Relaxed structures: Pmc21 InGaN2(110) [wurtzite (10-10)] on P212121 BaSiO3(001)

2 cells of InGaN2(110) on 3 of BaSiO3(001), with [001] along [010]; the film is strained by +2.3% and +1.8% in the plane and −1.4% along its normal. The learned potential PET-MAD placed the film on the substrate, for up to three pairs of terminations. DFT then relaxed up to 6 Å on each side of the interface, with the rest of the substrate held and the rest of the film rigid, and the same atoms of each slab alone.

The interface (18 Ba, 32 Ga, 32 In, 64 N, 54 O and 18 Si atoms), relaxed in r2SCAN+rVV10:
218
Lattice="0 5.5765 0 -13.7083 0 0 0 0 53.76" pbc="T T F"
O -10.235 2.272 7.179
O -5.666 2.272 7.179
O -1.097 2.272 7.179
Ba -12.45 3.793 7.47
Ba -7.881 3.793 7.47
Ba -3.311 3.793 7.47
O -10.241 5.154 7.966
O -5.672 5.154 7.966
O -1.102 5.154 7.966
Si -9.937 1.128 8.236
Si -5.368 1.128 8.236
Si -0.798 1.128 8.236
O -12.868 1.173 8.616
O -8.299 1.173 8.616
O -3.729 1.173 8.616
O -10.582 1.515 9.745
O -6.013 1.515 9.745
O -1.443 1.515 9.745
Si -12.206 1.656 10.064
Si -7.636 1.656 10.064
Si -3.067 1.656 10.064
O -12.503 3.227 10.253
O -7.934 3.227 10.253
O -3.364 3.227 10.253
Ba -10.164 4.535 10.919
Ba -5.594 4.535 10.919
Ba -1.025 4.535 10.919
O -12.549 0.664 11.269
O -7.98 0.664 11.269
O -3.41 0.664 11.269
O -10.297 3.43 13.303
O -5.727 3.43 13.303
O -1.158 3.43 13.303
Ba -12.654 1.756 13.626
Ba -8.085 1.756 13.626
Ba -3.515 1.756 13.626
O -10.31 0.448 14.214
O -5.74 0.448 14.214
O -1.171 0.448 14.214
Si -10.61 4.471 14.477
Si -6.04 4.471 14.477
Si -1.471 4.471 14.477
O -12.232 4.358 14.846
O -7.663 4.358 14.846
O -3.093 4.358 14.846
O -9.948 4.007 15.935
O -5.378 4.007 15.935
O -0.809 4.007 15.935
Si -12.895 3.893 16.304
Si -8.325 3.893 16.304
Si -3.756 3.893 16.304
O -12.595 2.341 16.567
O -8.025 2.341 16.567
O -3.456 2.341 16.567
Ba -10.37 1.032 17.155
Ba -5.8 1.032 17.155
Ba -1.231 1.032 17.155
O -12.582 4.935 17.478
O -8.012 4.935 17.478
O -3.443 4.935 17.478
O -1.12 2.045 19.545
O -10.202 2.028 19.634
O -5.601 2.032 19.571
Ba -12.468 3.715 19.787
Ba -7.889 3.719 19.833
Ba -3.343 3.729 19.795
O -10.26 4.992 20.44
O -5.701 5.01 20.392
O -1.091 5.011 20.397
Si -5.338 0.951 20.721
Si -0.798 0.976 20.688
Si -9.947 0.945 20.781
O -12.884 1.069 21.06
O -3.73 0.929 21.165
O -8.339 0.959 21.228
O -5.987 1.438 22.178
O -1.446 1.414 22.168
O -10.656 1.345 22.262
Si -7.591 1.628 22.546
Si -3.055 1.636 22.505
Si -12.281 1.651 22.495
O -12.461 3.242 22.515
O -3.327 3.207 22.468
O -7.909 3.194 22.584
Ba -10.133 4.335 23.31
Ba -0.999 4.352 23.294
Ba -5.458 4.362 23.464
O -12.828 0.798 23.744
O -7.82 0.74 23.875
O -3.363 0.805 23.858
In -13.596 1.444 25.691
In -6.922 1.412 25.736
Ga -3.458 1.426 25.721
N -3.604 3.328 25.688
N -10.416 3.295 25.777
N -6.726 3.516 25.795
N -13.643 3.564 25.758
Ga -10.299 1.489 26.186
N -5.065 0.502 26.431
N -11.871 0.511 26.593
N -1.789 0.749 26.588
Ga -12 4.102 26.625
In -8.594 4.109 26.633
In -1.844 4.108 26.622
Ga -5.087 4.074 26.673
N -8.672 0.713 26.787
In -5.123 1.324 28.483
Ga -1.781 1.335 28.525
In -12.021 1.333 28.622
N -8.725 3.298 28.646
N -1.881 3.297 28.625
N -11.921 3.527 28.558
N -5.053 3.523 28.576
Ga -8.607 1.334 28.665
N -10.203 0.509 29.439
N -3.342 0.514 29.39
N -6.953 0.732 29.536
N -0.16 0.728 29.529
Ga -10.28 4.11 29.496
In -6.924 4.107 29.499
Ga -3.418 4.111 29.5
In -0.093 4.103 29.487
In -10.29 1.324 31.405
Ga -6.939 1.329 31.427
In -3.436 1.324 31.405
Ga -0.085 1.329 31.427
N -10.232 3.526 31.384
N -3.378 3.526 31.384
N -7.024 3.301 31.483
N -0.17 3.301 31.483
N -8.502 0.509 32.285
N -1.648 0.509 32.285
Ga -8.588 4.11 32.345
Ga -1.734 4.11 32.345
N -12.143 0.742 32.389
N -5.289 0.742 32.389
In -12.088 4.12 32.364
In -5.233 4.12 32.364
N -8.545 3.526 34.243
N -1.691 3.526 34.243
Ga -12.107 1.329 34.286
In -8.604 1.324 34.265
Ga -5.253 1.329 34.286
In -1.75 1.324 34.265
N -12.191 3.301 34.343
N -5.337 3.301 34.343
N -13.67 0.509 35.145
N -6.816 0.509 35.145
N -10.457 0.742 35.249
N -3.602 0.742 35.249
In -10.401 4.12 35.223
Ga -6.901 4.11 35.205
In -3.547 4.12 35.223
Ga -0.047 4.11 35.205
Ga -10.42 1.329 37.145
In -6.917 1.324 37.124
Ga -3.566 1.329 37.145
In -0.063 1.324 37.124
N -6.859 3.526 37.103
N -0.005 3.526 37.103
N -10.505 3.301 37.202
N -3.651 3.301 37.202
N -11.983 0.509 38.005
N -5.129 0.509 38.005
N -8.77 0.742 38.108
N -1.916 0.742 38.108
Ga -12.069 4.11 38.064
In -8.714 4.12 38.083
Ga -5.215 4.11 38.064
In -1.86 4.12 38.083
In -12.085 1.324 39.984
Ga -8.734 1.329 40.005
In -5.231 1.324 39.984
Ga -1.88 1.329 40.005
N -12.026 3.526 39.962
N -5.172 3.526 39.962
N -8.818 3.301 40.062
N -1.964 3.301 40.062
N -10.297 0.509 40.864
N -3.443 0.509 40.864
Ga -10.382 4.11 40.924
In -7.028 4.12 40.942
Ga -3.528 4.11 40.924
In -0.174 4.12 40.942
N -7.083 0.742 40.968
N -0.229 0.742 40.968
N -10.325 3.509 42.82
N -3.471 3.509 42.82
In -10.382 1.302 42.871
Ga -7.04 1.307 42.864
In -3.528 1.302 42.871
Ga -0.186 1.307 42.864
N -7.118 3.291 42.929
N -0.264 3.291 42.929
N -8.588 0.505 43.734
N -1.733 0.505 43.734
In -12.174 4.122 43.748
Ga -8.688 4.128 43.726
In -5.32 4.122 43.748
Ga -1.833 4.128 43.726
N -12.257 0.737 43.796
N -5.403 0.737 43.796
N -8.639 3.471 45.664
N -1.785 3.471 45.664
Ga -12.21 1.267 45.77
In -8.657 1.286 45.804
Ga -5.356 1.267 45.77
In -1.803 1.286 45.804
N -12.278 3.256 45.826
N -5.424 3.256 45.826
Ga -6.994 4.243 46.273
Ga -0.14 4.243 46.273
N -10.551 0.702 46.52
N -3.697 0.702 46.52
In -10.488 4.232 46.457
In -3.634 4.232 46.457
N -6.882 0.458 46.575
N -0.028 0.458 46.575

The strained slab of Pmc21 InGaN2(110) [wurtzite (10-10)] alone (32 Ga, 32 In and 64 N atoms), relaxed in r2SCAN+rVV10:
128
Lattice="0 5.5765 0 -13.7083 0 0 0 0 34.56" pbc="T T F"
N -10.438 3.259 6.887
N -3.584 3.259 6.887
N -13.625 3.502 6.947
N -6.771 3.502 6.948
In -13.684 1.455 6.99
In -6.83 1.455 6.99
Ga -10.323 1.467 7.196
Ga -3.47 1.467 7.196
N -11.901 0.479 7.636
N -5.047 0.479 7.636
Ga -11.965 4.068 7.687
In -8.665 4.089 7.651
Ga -5.111 4.068 7.687
In -1.811 4.089 7.651
N -8.671 0.694 7.795
N -1.817 0.694 7.795
In -11.998 1.341 9.703
Ga -8.626 1.347 9.727
In -5.144 1.341 9.704
Ga -1.772 1.346 9.727
N -8.732 3.3 9.724
N -1.877 3.299 9.724
N -11.915 3.53 9.667
N -5.061 3.53 9.668
N -10.198 0.507 10.522
N -3.344 0.507 10.522
N -6.989 0.727 10.638
N -0.135 0.727 10.638
Ga -10.276 4.101 10.59
In -6.94 4.097 10.58
Ga -3.421 4.101 10.59
In -0.086 4.097 10.58
In -10.29 1.329 12.51
Ga -6.939 1.334 12.531
In -3.436 1.329 12.51
Ga -0.085 1.334 12.531
N -10.232 3.532 12.489
N -3.377 3.532 12.489
N -7.023 3.306 12.588
N -0.169 3.306 12.588
N -8.502 0.514 13.39
N -1.648 0.514 13.39
N -12.143 0.747 13.494
N -5.289 0.747 13.494
In -12.087 4.125 13.469
Ga -8.588 4.115 13.45
In -5.233 4.125 13.469
Ga -1.733 4.115 13.45
N -8.545 3.532 15.348
N -1.691 3.532 15.348
Ga -12.107 1.334 15.391
In -8.604 1.329 15.37
Ga -5.253 1.334 15.391
In -1.75 1.329 15.37
N -12.191 3.306 15.448
N -5.337 3.306 15.448
N -13.67 0.514 16.25
N -6.816 0.514 16.25
In -10.401 4.125 16.328
Ga -6.901 4.115 16.31
In -3.547 4.125 16.328
Ga -0.047 4.115 16.31
N -10.456 0.747 16.354
N -3.602 0.747 16.354
In -6.917 1.329 18.229
In -0.063 1.329 18.229
N -6.859 3.532 18.208
N -0.004 3.532 18.208
Ga -10.42 1.334 18.25
Ga -3.566 1.334 18.25
N -10.505 3.306 18.307
N -3.651 3.306 18.307
N -11.983 0.514 19.11
N -5.129 0.514 19.11
N -8.77 0.747 19.213
N -1.916 0.747 19.213
Ga -12.069 4.115 19.169
In -8.714 4.125 19.188
Ga -5.215 4.115 19.169
In -1.86 4.125 19.188
In -12.085 1.329 21.089
Ga -8.734 1.334 21.11
In -5.231 1.329 21.089
Ga -1.879 1.334 21.11
N -12.026 3.532 21.067
N -5.172 3.532 21.067
N -8.818 3.306 21.167
N -1.964 3.306 21.167
N -10.297 0.514 21.969
N -3.442 0.514 21.969
Ga -10.382 4.115 22.029
In -7.028 4.125 22.047
Ga -3.528 4.115 22.029
In -0.174 4.125 22.047
N -7.083 0.747 22.073
N -0.229 0.747 22.073
N -10.325 3.514 23.925
N -3.471 3.514 23.925
In -10.382 1.307 23.976
Ga -7.04 1.312 23.969
In -3.528 1.307 23.976
Ga -0.185 1.312 23.969
N -7.118 3.296 24.034
N -0.264 3.296 24.034
N -8.587 0.51 24.839
N -1.733 0.51 24.839
Ga -8.687 4.133 24.83
Ga -1.833 4.133 24.83
N -12.257 0.742 24.901
N -5.402 0.742 24.901
In -12.174 4.127 24.854
In -5.32 4.127 24.854
N -8.639 3.476 26.769
N -1.785 3.476 26.769
Ga -12.21 1.272 26.875
In -8.657 1.291 26.909
Ga -5.356 1.272 26.875
In -1.803 1.291 26.909
N -12.278 3.261 26.931
N -5.424 3.261 26.931
Ga -6.994 4.248 27.378
Ga -0.14 4.248 27.378
N -10.551 0.707 27.625
N -3.696 0.707 27.625
In -10.488 4.237 27.562
In -3.633 4.237 27.562
N -6.882 0.463 27.68
N -0.028 0.463 27.68
